Relaxed crystal structures

TiPt4Zn3 (Pmma), relaxed in r2SCAN:
{"group": "Pmma", "cell": {"a": 8.975, "b": 5.642, "c": 4.582}, "sites": [["Ti", "2a", 0, 0, 0], ["Pt", "4h", 0, 0.252, 0.5], ["Pt", "4k", 0.25, 0.253, 0.0933], ["Zn", "2b", 0, 0.5, 0], ["Zn", "2e", 0.25, 0, 0.5919], ["Zn", "2f", 0.25, 0.5, 0.5934]]}

ScMg3Pt4 (Pmma), relaxed in r2SCAN:
{"group": "Pmma", "cell": {"a": 9.257, "b": 5.979, "c": 4.647}, "sites": [["Sc", "2a", 0, 0, 0], ["Mg", "2b", 0, 0.5, 0], ["Mg", "2e", 0.25, 0, 0.4681], ["Mg", "2f", 0.25, 0.5, 0.4617], ["Pt", "4h", 0, 0.2535, 0.5], ["Pt", "4k", 0.25, 0.2541, 0.9592]]}

Cu4Zn3Ga (P4/mmm), relaxed in r2SCAN:
{"group": "P4/mmm", "cell": {"a": 4.151, "c": 5.842}, "sites": [["Cu", "4i", 0, 0.5, 0.2495], ["Zn", "1a", 0, 0, 0], ["Zn", "1b", 0, 0, 0.5], ["Zn", "1c", 0.5, 0.5, 0], ["Ga", "1d", 0.5, 0.5, 0.5]]}

Sc3Pt4In (Pmma), relaxed in r2SCAN:
{"group": "Pmma", "cell": {"a": 9.265, "b": 6.573, "c": 4.641}, "sites": [["Sc", "2a", 0, 0, 0], ["Sc", "2e", 0.25, 0, 0.4848], ["Sc", "2f", 0.25, 0.5, 0.4831], ["Pt", "4h", 0, 0.2404, 0.5], ["Pt", "4k", 0.25, 0.2417, 0.9751], ["In", "2b", 0, 0.5, 0]]}

Mg3HfPt4 (Pmma), relaxed in r2SCAN:
{"group": "Pmma", "cell": {"a": 9.297, "b": 5.933, "c": 4.711}, "sites": [["Mg", "2a", 0, 0, 0], ["Mg", "2e", 0.25, 0, 0.4338], ["Mg", "2f", 0.25, 0.5, 0.4485], ["Hf", "2b", 0, 0.5, 0], ["Pt", "4h", 0, 0.2467, 0.5], ["Pt", "4k", 0.25, 0.2458, 0.9298]]}

Cu7Zn9 (Pm-3m), relaxed in r2SCAN:
{"group": "Pm-3m", "cell": {"a": 5.864}, "sites": [["Zn", "1a", 0, 0, 0], ["Cu", "1b", 0.5, 0.5, 0.5], ["Cu", "3c", 0, 0.5, 0.5], ["Cu", "3d", 0.5, 0, 0], ["Zn", "8g", 0.2533, 0.2533, 0.2533]]}

Cu7Zn9 (Pm-3m), relaxed in LDA:
{"group": "Pm-3m", "cell": {"a": 5.764}, "sites": [["Zn", "1a", 0, 0, 0], ["Cu", "1b", 0.5, 0.5, 0.5], ["Cu", "3c", 0, 0.5, 0.5], ["Cu", "3d", 0.5, 0, 0], ["Zn", "8g", 0.2532, 0.2532, 0.2532]]}
